Relaxed point defects in NiGe (Pnma)

Each is one defect in a periodic cell, named by the atoms that it adds and removes. Nearby atoms may have rearranged, and its site needn't be the most stable one. Unless it was free, the lattice is the bulk crystal's, which may come from another functional.

Se in place of one Ge atom (Ge31Ni32Se), relaxed in r2SCAN:
64
Lattice="5.3173 -6.8864 5.8069 -5.3173 -6.8864 5.8069 -5.3173 -6.8864 -5.8069" pbc="T T T"
Ge -4.305 -9.487 -2.403
Se -4.255 -6.026 -2.438
Ni -8.002 -11.183 -1.798
Ni -2.683 -11.197 -1.777
Ni -2.689 -7.756 -1.769
Ni -2.689 -4.295 -1.769
Ni -5.343 -11.201 -1.111
Ni -5.35 -7.746 -1.124
Ge -6.96 -12.912 -0.516
Ge -1.638 -12.912 -0.487
Ge -6.948 -9.461 -0.509
Ge -1.652 -9.466 -0.494
Ge -1.635 -6.026 -0.475
Ge -1.652 -2.585 -0.494
Ge -3.672 -11.186 0.505
Ge -3.684 -7.74 0.513
Ni -5.294 -12.912 1.118
Ni 0.021 -12.912 1.137
Ni -5.293 -9.469 1.121
Ni 0.034 -9.477 1.112
Ni 0.038 -6.026 1.124
Ni 0.034 -2.574 1.112
Ni -7.934 -12.912 1.742
Ni -2.621 -12.912 1.791
Ni -2.645 -9.441 1.789
Ni -2.629 -6.026 1.797
Ge -1.062 -14.672 2.375
Ge -6.323 -14.639 2.409
Ge -6.323 -11.185 2.409
Ge -1.062 -11.152 2.375
Ge -0.999 -7.748 2.407
Ge -0.999 -4.304 2.407
Ge -4.308 -16.348 3.406
Ge -4.308 -12.912 3.392
Ge -4.308 -9.477 3.406
Ge 1.013 -9.451 3.404
Ge -4.311 -6.026 3.407
Ge 1.017 -6.026 3.406
Ni -2.68 -14.623 4.024
Ni -2.68 -11.201 4.024
Ni -2.685 -7.755 4.009
Ni 2.635 -7.741 4.029
Ni -5.35 -18.067 4.69
Ni -5.344 -14.624 4.691
Ni -5.344 -11.201 4.691
Ni -0.033 -11.192 4.683
Ni -5.35 -7.757 4.69
Ni -0.026 -7.737 4.695
Ge -1.66 -12.912 5.335
Ge -1.63 -9.477 5.298
Ge -3.657 -18.064 6.269
Ge -3.671 -14.635 6.309
Ge -3.671 -11.189 6.309
Ge 1.633 -11.198 6.32
Ge -3.657 -7.76 6.269
Ge 1.646 -7.752 6.312
Ni 0.021 -12.912 6.934
Ni 0.024 -9.469 6.928
Ni -2.629 -16.357 7.589
Ni -2.631 -12.912 7.602
Ni -2.629 -9.467 7.589
Ni 2.672 -9.497 7.596
Ge -1.017 -14.638 8.217
Ge -1.017 -11.187 8.217
